Relaxed structures from a DFT study of Ga on Mo's site at the 1/2⟨111⟩ screw dislocation in Mo (Im-3m)

They can include metastable forms and reference structures, such as a clean host or a free molecule. Learned potentials proposed many of the starting structures, and made any amorphous part.

The defect in the dipole's cell (GaMo692), relaxed in PBEsol with the first 510 atoms held:
693
Lattice="26.8772 -24.396 1.3538 26.8772 24.396 -1.3538 0 0 8.1315" pbc="T T T"
Mo 27.551 21.079 -1.038
Mo 37.763 12.198 -0.619
Mo 18.612 9.994 -0.378
Mo 33.944 9.976 -0.445
Mo 33.944 14.419 -0.445
Mo 18.619 5.584 -0.28
Mo 22.465 7.778 -0.258
Mo 30.125 7.75 -0.296
Mo 26.304 9.98 -0.275
Mo 22.466 12.197 -0.3
Mo 30.128 12.197 -0.337
Mo 26.304 14.414 -0.275
Mo 22.464 16.616 -0.258
Mo 30.125 16.645 -0.294
Mo 30.104 3.303 -0.164
Mo 26.291 5.543 -0.197
Mo 26.291 18.851 -0.195
Mo 30.104 21.093 -0.162
Mo 18.591 1.157 -0.052
Mo 9.552 3.385 -0.087
Mo 22.445 3.35 -0.132
Mo 26.25 1.105 -0.048
Mo 26.25 23.29 -0.046
Mo 9.573 7.785 0.066
Mo 18.54 -3.298 0.217
Mo 14.756 -1.093 0.219
Mo 40.31 7.77 0.152
Mo 13.46 5.582 0.335
Mo 13.452 9.99 0.295
Mo 36.489 9.981 0.348
Mo 36.489 14.414 0.348
Mo 4.481 -1.073 0.375
Mo 50.574 -1.123 0.409
Mo 14.707 -5.544 0.492
Mo 8.275 1.167 0.533
Mo 17.328 7.789 0.514
Mo 32.672 7.75 0.537
Mo 32.672 12.197 0.495
Mo 32.671 16.646 0.538
Mo 4.43 3.369 0.609
Mo 21.183 9.991 0.593
Mo 28.854 9.975 0.601
Mo 25.027 12.197 0.622
Mo 21.183 14.403 0.593
Mo 28.854 14.42 0.602
Mo 10.887 -7.77 0.749
Mo 13.476 1.164 0.683
Mo 17.332 3.379 0.684
Mo 28.844 5.531 0.683
Mo 46.68 5.524 0.719
Mo 21.181 5.573 0.682
Mo 25.023 7.767 0.661
Mo 25.022 16.627 0.661
Mo 28.843 18.864 0.685
Mo 10.882 -3.336 0.824
Mo 28.804 1.088 0.845
Mo 24.998 3.333 0.777
Mo 8.274 5.585 0.841
Mo 24.997 21.062 0.779
Mo 24.946 -1.106 0.948
Mo 21.143 1.14 0.86
Mo 42.856 7.758 0.922
Mo 7.066 -5.528 0.996
Mo 17.288 -1.068 1.019
Mo 24.905 -18.852 1.096
Mo 24.905 -5.544 1.097
Mo 21.092 -3.304 1.065
Mo 12.16 3.405 1.129
Mo 12.16 7.783 1.13
Mo 39.037 9.986 1.128
Mo 32.578 -18.811 1.182
Mo 21.071 -16.646 1.194
Mo 28.732 -16.617 1.158
Mo 24.893 -14.415 1.175
Mo 21.069 -12.198 1.237
Mo 28.731 -12.198 1.2
Mo 24.893 -9.98 1.175
Mo 21.071 -7.75 1.196
Mo 28.732 -7.779 1.159
Mo 7.031 -1.067 1.238
Mo 17.253 -14.42 1.345
Mo 32.585 -14.402 1.279
Mo 17.252 -9.977 1.346
Mo 17.254 -5.528 1.26
Mo 35.217 7.758 1.334
Mo 16.033 9.992 1.327
Mo 35.216 12.198 1.302
Mo 35.217 16.638 1.335
Mo 13.438 -3.337 1.432
Mo 3.176 1.141 1.397
Mo 49.269 1.088 1.41
Mo 16.046 5.584 1.418
Mo 31.4 9.973 1.448
Mo 31.4 14.422 1.449
Mo 13.434 -12.198 1.52
Mo 13.433 -7.771 1.506
Mo 31.394 5.524 1.536
Mo 19.9 7.787 1.502
Mo 23.747 9.985 1.53
Mo 19.897 12.197 1.456
Mo 27.58 12.197 1.513
Mo 23.747 14.409 1.53
Mo 31.394 18.871 1.538
Mo 10.846 1.166 1.581
Mo 6.988 3.379 1.576
Mo 19.891 3.368 1.649
Mo 23.737 5.558 1.61
Mo 27.576 7.757 1.552
Mo 27.576 16.637 1.553
Mo 23.736 18.836 1.611
Mo 16.045 1.166 1.726
Mo 27.551 3.316 1.671
Mo 27.551 21.079 1.672
Mo 27.5 -23.273 1.845
Mo 9.613 -5.544 1.763
Mo 27.5 -1.123 1.845
Mo 23.697 1.122 1.766
Mo 23.645 -21.079 1.938
Mo 23.645 -3.317 1.94
Mo 19.838 -1.074 1.882
Mo 10.861 5.582 1.923
Mo 41.585 9.981 1.909
Mo 27.46 -18.837 2
Mo 27.46 -5.559 2.001
Mo 5.78 -3.297 2.04
Mo 9.564 -1.092 2.039
Mo 23.621 -16.638 2.058
Mo 31.297 -16.608 2.109
Mo 27.449 -14.409 2.081
Mo 23.616 -12.198 2.098
Mo 27.449 -9.986 2.081
Mo 23.62 -7.758 2.059
Mo 19.802 -5.525 2.075
Mo 15.989 -3.308 2.129
Mo 37.763 7.77 2.105
Mo 37.763 12.198 2.091
Mo 19.796 -14.423 2.162
Mo 31.3 -12.198 2.155
Mo 19.796 -9.974 2.163
Mo 1.927 -1.089 2.201
Mo 14.747 7.785 2.193
Mo 35.164 -14.403 2.285
Mo 15.981 -12.198 2.309
Mo 15.98 -7.759 2.277
Mo 51.823 1.105 2.303
Mo 5.729 1.157 2.31
Mo 14.768 3.384 2.347
Mo 18.612 9.994 2.332
Mo 33.944 9.976 2.265
Mo 33.944 14.419 2.266
Mo 47.969 3.303 2.419
Mo 18.619 5.584 2.431
Mo 30.125 7.75 2.415
Mo 26.304 9.98 2.436
Mo 22.466 12.197 2.411
Mo 30.128 12.197 2.373
Mo 26.304 14.414 2.436
Mo 30.125 16.645 2.417
Mo 12.16 -9.986 2.483
Mo 12.16 -5.555 2.483
Mo 12.159 -1.109 2.486
Mo 30.104 3.303 2.546
Mo 26.291 5.543 2.514
Mo 22.465 7.778 2.452
Mo 22.464 16.616 2.452
Mo 26.291 18.851 2.515
Mo 30.104 21.093 2.549
Mo 9.552 3.385 2.624
Mo 22.445 3.35 2.579
Mo 26.25 1.105 2.663
Mo 18.591 1.157 2.659
Mo 26.25 23.29 2.665
Mo 26.199 -21.062 2.832
Mo 8.331 -3.307 2.838
Mo 26.198 -3.333 2.834
Mo 22.392 -1.089 2.766
Mo 9.573 7.785 2.777
Mo 22.353 -18.865 2.926
Mo 30.016 -18.822 2.929
Mo 26.174 -16.628 2.949
Mo 26.174 -7.768 2.95
Mo 22.352 -5.531 2.928
Mo 18.54 -3.298 2.928
Mo 14.756 -1.093 2.93
Mo 40.31 7.77 2.862
Mo 22.342 -14.42 3.009
Mo 30.013 -14.404 3.018
Mo 26.17 -12.198 2.989
Mo 22.342 -9.975 3.01
Mo 30.013 -9.992 3.018
Mo 13.46 5.582 3.046
Mo 13.452 9.99 3.005
Mo 18.525 -16.647 3.072
Mo 33.869 -16.606 3.099
Mo 18.525 -12.198 3.116
Mo 18.525 -7.75 3.074
Mo 4.481 -1.073 3.086
Mo 50.574 -1.123 3.12
Mo 36.489 9.981 3.058
Mo 36.489 14.414 3.059
Mo 14.707 -5.544 3.203
Mo 8.275 1.167 3.243
Mo 17.328 7.789 3.224
Mo 32.672 7.75 3.247
Mo 32.672 12.197 3.205
Mo 32.671 16.646 3.249
Mo 37.745 -14.406 3.317
Mo 14.708 -9.982 3.263
Mo 4.43 3.369 3.32
Mo 21.183 9.991 3.303
Mo 28.854 9.975 3.312
Mo 25.027 12.197 3.332
Mo 21.183 14.403 3.303
Mo 28.854 14.42 3.313
Mo 13.476 1.164 3.394
Mo 17.332 3.379 3.394
Mo 28.844 5.531 3.393
Mo 46.68 5.524 3.429
Mo 21.181 5.573 3.393
Mo 25.023 7.767 3.371
Mo 25.022 16.627 3.372
Mo 28.844 18.864 3.396
Mo 10.887 -7.77 3.459
Mo 10.882 -3.336 3.535
Mo 24.998 3.333 3.488
Mo 24.997 21.062 3.489
Mo 21.143 1.14 3.571
Mo 28.804 1.088 3.556
Mo 8.274 5.585 3.552
Mo 42.856 7.758 3.633
Mo 28.753 -21.045 3.743
Mo 7.066 -5.528 3.707
Mo 17.288 -1.068 3.73
Mo 24.946 -1.106 3.658
Mo 24.905 -18.852 3.806
Mo 24.905 -5.544 3.808
Mo 21.092 -3.304 3.775
Mo 12.16 3.405 3.839
Mo 12.16 7.783 3.84
Mo 39.037 9.986 3.839
Mo 32.578 -18.811 3.893
Mo 21.071 -16.646 3.905
Mo 28.732 -16.617 3.869
Mo 24.893 -14.415 3.885
Mo 21.069 -12.198 3.948
Mo 28.731 -12.198 3.911
Mo 24.893 -9.98 3.886
Mo 21.071 -7.75 3.906
Mo 28.732 -7.779 3.869
Mo 7.031 -1.067 3.949
Mo 32.585 -14.402 3.989
Mo 17.254 -5.528 3.97
Mo 35.217 7.758 4.045
Mo 16.033 9.992 4.037
Mo 35.216 12.198 4.013
Mo 35.217 16.638 4.045
Mo 17.253 -14.42 4.055
Mo 17.253 -9.977 4.056
Mo 13.438 -3.337 4.143
Mo 3.176 1.141 4.108
Mo 49.269 1.088 4.12
Mo 16.046 5.584 4.129
Mo 13.434 -12.198 4.23
Mo 13.433 -7.771 4.217
Mo 31.394 5.524 4.246
Mo 19.9 7.787 4.213
Mo 23.747 9.985 4.24
Mo 31.4 9.973 4.158
Mo 19.897 12.197 4.166
Mo 27.58 12.197 4.223
Mo 23.747 14.409 4.24
Mo 31.4 14.422 4.159
Mo 31.394 18.871 4.248
Mo 10.846 1.166 4.292
Mo 6.988 3.379 4.286
Mo 23.737 5.558 4.321
Mo 27.576 7.757 4.262
Mo 27.576 16.637 4.264
Mo 23.736 18.836 4.321
Mo 16.045 1.166 4.437
Mo 27.551 3.316 4.381
Mo 19.891 3.368 4.359
Mo 27.551 21.079 4.383
Mo 9.613 -5.544 4.473
Mo 23.697 1.122 4.476
Mo 27.5 -23.273 4.556
Mo 23.645 -21.079 4.649
Mo 19.838 -1.074 4.593
Mo 27.5 -1.123 4.556
Mo 10.861 5.582 4.634
Mo 41.585 9.981 4.619
Mo 27.46 -18.837 4.71
Mo 27.46 -5.559 4.711
Mo 23.645 -3.317 4.651
Mo 9.564 -1.092 4.749
Mo 23.621 -16.638 4.768
Mo 31.297 -16.608 4.82
Mo 27.449 -14.409 4.792
Mo 23.616 -12.198 4.809
Mo 27.449 -9.986 4.792
Mo 23.62 -7.758 4.77
Mo 19.802 -5.525 4.785
Mo 5.78 -3.298 4.751
Mo 15.989 -3.308 4.839
Mo 37.763 7.77 4.815
Mo 37.763 12.198 4.802
Mo 19.796 -14.423 4.873
Mo 31.3 -12.198 4.865
Mo 19.796 -9.974 4.874
Mo 1.927 -1.089 4.911
Mo 14.747 7.785 4.903
Mo 35.164 -14.403 4.996
Mo 15.981 -12.198 5.019
Mo 15.98 -7.759 4.987
Mo 51.823 1.105 5.013
Mo 5.729 1.157 5.021
Mo 18.612 9.994 5.043
Mo 33.944 9.976 4.976
Mo 33.944 14.419 4.976
Mo 47.969 3.303 5.129
Mo 14.768 3.384 5.058
Mo 18.619 5.584 5.141
Mo 30.125 7.75 5.125
Mo 26.304 9.98 5.146
Mo 22.466 12.197 5.121
Mo 30.128 12.197 5.084
Mo 26.304 14.414 5.146
Mo 30.125 16.645 5.127
Mo 12.16 -9.986 5.193
Mo 12.16 -5.555 5.193
Mo 12.159 -1.109 5.196
Mo 26.291 5.543 5.224
Mo 22.465 7.778 5.163
Mo 22.464 16.616 5.163
Mo 26.291 18.851 5.226
Mo 30.104 3.303 5.257
Mo 9.552 3.385 5.334
Mo 22.445 3.35 5.289
Mo 30.104 21.093 5.259
Mo 26.25 1.105 5.373
Mo 18.591 1.157 5.369
Mo 26.25 23.29 5.375
Mo 26.199 -21.062 5.543
Mo 8.331 -3.307 5.549
Mo 26.198 -3.333 5.544
Mo 22.392 -1.089 5.476
Mo 9.573 7.785 5.487
Mo 22.353 -18.865 5.636
Mo 30.016 -18.822 5.64
Mo 22.352 -5.531 5.639
Mo 18.54 -3.298 5.638
Mo 14.756 -1.093 5.64
Mo 40.31 7.77 5.573
Mo 26.174 -16.628 5.66
Mo 22.342 -14.42 5.719
Mo 30.013 -14.404 5.729
Mo 26.17 -12.198 5.7
Mo 22.342 -9.975 5.72
Mo 30.013 -9.992 5.729
Mo 26.174 -7.768 5.661
Mo 13.452 9.99 5.716
Mo 18.525 -16.647 5.783
Mo 33.869 -16.606 5.809
Mo 18.525 -12.198 5.827
Mo 18.525 -7.75 5.785
Mo 4.481 -1.073 5.796
Mo 50.574 -1.123 5.83
Mo 13.46 5.582 5.756
Mo 36.489 9.981 5.769
Mo 36.489 14.414 5.769
Mo 14.707 -5.544 5.913
Mo 17.328 7.789 5.935
Mo 32.672 12.197 5.916
Mo 37.745 -14.406 6.027
Mo 14.708 -9.982 5.973
Mo 8.275 1.167 5.954
Mo 4.43 3.369 6.03
Mo 32.672 7.75 5.958
Mo 21.183 9.991 6.014
Mo 28.854 9.975 6.022
Mo 25.027 12.197 6.043
Mo 21.183 14.403 6.014
Mo 28.854 14.42 6.024
Mo 32.671 16.646 5.96
Mo 13.476 1.164 6.105
Mo 17.332 3.379 6.105
Mo 28.844 5.531 6.104
Mo 46.68 5.524 6.14
Mo 21.181 5.573 6.103
Mo 25.023 7.767 6.082
Mo 25.022 16.627 6.083
Mo 28.844 18.864 6.107
Mo 10.887 -7.77 6.17
Mo 10.882 -3.336 6.245
Mo 24.998 3.333 6.198
Mo 24.997 21.062 6.2
Mo 21.143 1.14 6.281
Mo 28.804 1.088 6.266
Mo 8.274 5.585 6.262
Mo 42.856 7.758 6.343
Mo 7.066 -5.528 6.417
Mo 17.288 -1.068 6.44
Mo 24.946 -1.106 6.369
Mo 28.753 -21.045 6.454
Mo 24.905 -18.852 6.517
Mo 24.905 -5.544 6.518
Mo 21.092 -3.304 6.486
Mo 39.037 9.986 6.549
Mo 32.578 -18.811 6.603
Mo 21.071 -16.646 6.615
Mo 28.732 -16.617 6.579
Mo 24.893 -14.415 6.596
Mo 28.731 -12.198 6.621
Mo 24.893 -9.98 6.596
Mo 21.071 -7.75 6.617
Mo 28.732 -7.779 6.58
Mo 12.16 3.405 6.55
Mo 12.16 7.783 6.551
Mo 32.585 -14.402 6.7
Mo 21.069 -12.198 6.658
Mo 17.254 -5.528 6.681
Mo 7.031 -1.067 6.659
Mo 16.033 9.992 6.748
Mo 35.216 12.198 6.724
Mo 17.253 -14.42 6.766
Mo 17.253 -9.977 6.767
Mo 3.176 1.141 6.819
Mo 49.269 1.088 6.83
Mo 16.046 5.584 6.839
Mo 35.217 7.758 6.756
Mo 35.217 16.638 6.756
Mo 13.434 -12.198 6.941
Mo 13.433 -7.771 6.927
Mo 13.438 -3.337 6.854
Mo 19.9 7.787 6.924
Mo 31.4 9.973 6.869
Mo 19.897 12.197 6.877
Mo 27.58 12.197 6.934
Mo 31.4 14.422 6.87
Mo 10.846 1.166 7.003
Mo 6.988 3.379 6.997
Mo 31.394 5.524 6.957
Mo 23.737 5.558 7.032
Mo 27.576 7.757 6.973
Mo 23.747 9.985 6.951
Mo 23.747 14.409 6.951
Mo 27.576 16.637 6.974
Mo 23.736 18.836 7.032
Mo 31.394 18.871 6.959
Mo 16.045 1.166 7.148
Mo 27.551 3.316 7.092
Mo 19.891 3.368 7.07
Mo 9.613 -5.544 7.184
Mo 23.697 1.122 7.187
Mo 27.5 -23.273 7.266
Mo 19.838 -1.074 7.304
Mo 27.5 -1.123 7.266
Mo 10.861 5.582 7.345
Mo 41.585 9.981 7.329
Mo 23.645 -21.079 7.359
Mo 27.46 -18.837 7.421
Mo 27.46 -5.559 7.421
Mo 23.645 -3.317 7.361
Mo 23.621 -16.638 7.479
Mo 31.297 -16.608 7.53
Mo 27.449 -14.409 7.502
Mo 23.616 -12.198 7.519
Mo 27.449 -9.986 7.502
Mo 23.62 -7.758 7.48
Mo 19.802 -5.525 7.496
Mo 5.78 -3.297 7.462
Mo 15.989 -3.308 7.55
Mo 9.564 -1.092 7.46
Mo 37.763 7.77 7.526
Mo 19.796 -14.423 7.583
Mo 31.3 -12.198 7.575
Mo 19.796 -9.974 7.584
Mo 1.927 -1.089 7.622
Mo 14.747 7.785 7.614
Mo 35.164 -14.403 7.705
Mo 15.981 -12.198 7.729
Mo 15.98 -7.759 7.698
Mo 51.823 1.105 7.724
Mo 5.729 1.157 7.732
Mo 47.969 3.303 7.84
Mo 14.768 3.384 7.769
Mo 12.16 -9.986 7.904
Mo 12.16 -5.555 7.904
Mo 12.159 -1.109 7.907
Mo 22.392 -1.089 8.187
Mo 26.199 -21.062 8.253
Mo 22.353 -18.865 8.346
Mo 22.352 -5.531 8.349
Mo 8.33 -3.307 8.26
Mo 26.198 -3.333 8.254
Mo 30.016 -18.822 8.35
Mo 26.174 -16.628 8.37
Mo 22.342 -14.42 8.429
Mo 30.013 -14.404 8.439
Mo 26.17 -12.198 8.41
Mo 22.342 -9.975 8.43
Mo 30.013 -9.992 8.439
Mo 26.174 -7.768 8.371
Mo 18.525 -16.647 8.493
Mo 33.869 -16.606 8.519
Mo 18.525 -12.198 8.537
Mo 18.525 -7.75 8.495
Mo 37.745 -14.406 8.737
Mo 14.708 -9.982 8.684
Mo 28.753 -21.045 9.164
Mo 14.742 12.196 -0.548
Mo 18.612 14.402 -0.376
Mo 44.131 5.527 -0.094
Mo 37.755 -1.175 0.143
Mo 40.312 3.338 0.079
Mo 33.876 -3.382 0.204
Mo 46.758 -3.369 0.302
Mo 42.911 -1.159 0.392
Mo 36.49 5.545 0.405
Mo 46.712 1.072 0.531
Mo 17.322 12.197 0.468
Mo 37.744 -9.994 0.606
Mo 37.739 -5.639 0.578
Mo 36.449 1.088 0.665
Mo 32.657 3.298 0.679
Mo 21.179 18.823 0.686
Mo 41.628 -7.792 0.842
Mo 42.867 3.307 0.776
Mo 32.615 -1.159 0.938
Mo 41.657 -3.376 1.029
Mo 28.755 -3.35 1.028
Mo 45.491 -5.583 1.08
Mo 39.03 1.115 1.129
Mo 39.036 5.556 1.128
Mo 32.583 -5.583 1.172
Mo 36.507 -3.388 1.205
Mo 49.32 -3.35 1.225
Mo 32.583 -9.994 1.276
Mo 45.461 -1.159 1.313
Mo 16.035 14.402 1.329
Mo 36.454 -12.2 1.449
Mo 36.447 -7.795 1.417
Mo 35.207 3.308 1.475
Mo 19.898 16.61 1.506
Mo 41.628 1.103 1.584
Mo 45.417 3.297 1.574
Mo 40.331 -9.994 1.651
Mo 40.336 -5.571 1.687
Mo 31.362 1.072 1.722
Mo 44.203 -7.789 1.872
Mo 35.168 -1.172 1.859
Mo 41.584 5.545 1.85
Mo 31.314 -3.368 1.953
Mo 31.298 -7.786 2.106
Mo 44.199 -3.378 2.053
Mo 40.378 -1.123 2.129
Mo 35.157 -5.581 2.18
Mo 48.018 -1.142 2.219
Mo 37.758 3.338 2.173
Mo 14.742 12.195 2.161
Mo 35.159 -9.996 2.285
Mo 33.943 5.527 2.349
Mo 18.615 14.4 2.332
Mo 44.164 1.069 2.384
Mo 39.037 -12.199 2.483
Mo 39.043 -7.788 2.486
Mo 39.063 -3.396 2.511
Mo 33.915 1.066 2.576
Mo 44.131 5.528 2.617
Mo 30.057 -1.14 2.743
Mo 42.925 -5.586 2.789
Mo 40.317 3.342 2.791
Mo 30.018 -5.574 2.923
Mo 33.89 -3.378 2.898
Mo 37.73 -1.148 2.857
Mo 46.762 -3.368 3.015
Mo 33.875 -12.197 3.142
Mo 33.871 -7.789 3.089
Mo 42.923 -1.159 3.11
Mo 36.49 5.545 3.115
Mo 46.713 1.071 3.242
Mo 17.321 12.198 3.18
Mo 37.743 -9.99 3.314
Mo 37.74 -5.583 3.27
Mo 36.446 1.091 3.376
Mo 32.656 3.297 3.39
Mo 21.178 18.822 3.398
Mo 41.619 -7.777 3.546
Mo 42.866 3.309 3.489
Mo 32.613 -1.16 3.649
Mo 41.645 -3.376 3.734
Mo 28.755 -3.35 3.739
Mo 45.489 -5.58 3.791
Mo 39.037 1.126 3.837
Mo 39.037 5.555 3.838
Mo 32.585 -5.579 3.883
Mo 36.429 -3.377 3.94
Mo 49.318 -3.351 3.936
Mo 32.582 -9.995 3.989
Mo 45.46 -1.161 4.025
Mo 16.037 14.399 4.037
Mo 36.455 -7.777 4.128
Mo 36.455 -12.201 4.161
Mo 35.207 3.31 4.185
Mo 19.898 16.609 4.215
Mo 41.628 1.09 4.295
Mo 45.417 3.296 4.285
Mo 40.331 -9.99 4.361
Mo 40.334 -5.582 4.405
Mo 31.361 1.072 4.432
Mo 44.203 -7.789 4.585
Mo 35.151 -1.158 4.563
Mo 41.584 5.545 4.562
Mo 31.311 -3.368 4.66
Mo 31.298 -7.785 4.815
Mo 44.183 -3.378 4.776
Mo 40.344 -1.148 4.813
Mo 35.148 -5.586 4.885
Mo 48.017 -1.141 4.931
Mo 37.758 3.343 4.884
Mo 14.743 12.196 4.872
Mo 35.162 -9.994 4.992
Mo 18.613 14.401 5.045
Mo 44.159 1.065 5.097
Mo 33.943 5.528 5.059
Mo 39.037 -12.198 5.192
Mo 39.031 -7.789 5.188
Mo 39.011 -3.396 5.166
Mo 33.91 1.07 5.289
Mo 44.131 5.526 5.327
Mo 42.916 -5.581 5.494
Mo 30.057 -1.141 5.456
Mo 37.696 -1.122 5.54
Mo 40.316 3.338 5.502
Mo 30.018 -5.572 5.635
Mo 33.874 -3.378 5.621
Mo 46.76 -3.369 5.722
Mo 33.87 -7.788 5.802
Mo 42.906 -1.171 5.814
Mo 36.489 5.545 5.826
Mo 33.875 -12.197 5.853
Mo 17.323 12.195 5.89
Mo 37.743 -9.994 6.024
Mo 37.738 -5.571 5.988
Mo 46.711 1.071 5.952
Mo 36.446 1.105 6.087
Mo 32.656 3.297 6.1
Mo 21.178 18.823 6.108
Mo 42.866 3.307 6.199
Mo 41.627 -7.795 6.258
Mo 28.753 -3.349 6.45
Mo 32.613 -1.159 6.361
Mo 45.49 -5.584 6.502
Mo 41.566 -3.388 6.469
Mo 39.042 1.116 6.545
Mo 39.037 5.556 6.549
Mo 32.583 -5.583 6.594
Mo 36.418 -3.376 6.644
Mo 49.318 -3.35 6.647
Mo 32.584 -9.993 6.697
Mo 45.459 -1.16 6.735
Mo 16.034 14.404 6.749
Mo 36.446 -7.792 6.833
Mo 36.455 -12.199 6.87
Mo 35.207 3.308 6.899
Mo 19.899 16.609 6.926
Mo 41.624 1.085 7.006
Mo 45.417 3.297 6.996
Mo 40.331 -9.994 7.07
Mo 40.333 -5.638 7.097
Mo 31.362 1.072 7.144
Mo 44.202 -7.789 7.292
Mo 35.163 -1.158 7.281
Mo 41.584 5.544 7.271
Mo 31.315 -3.368 7.372
Mo 31.298 -7.786 7.527
Mo 44.198 -3.382 7.469
Mo 40.316 -1.177 7.527
Mo 35.151 -5.587 7.601
Mo 48.016 -1.142 7.641
Mo 37.762 3.339 7.596
Mo 35.163 -9.992 7.704
Mo 44.158 1.064 7.803
Mo 33.942 5.527 7.77
Mo 39.037 -12.2 7.903
Mo 39.037 -7.811 7.903
Ga 39.036 -3.488 7.904
Mo 33.916 1.065 8.001
Mo 42.922 -5.587 8.205
Mo 30.058 -1.141 8.166
Mo 30.018 -5.573 8.345
Mo 33.871 -7.788 8.514
Mo 33.874 -12.2 8.563
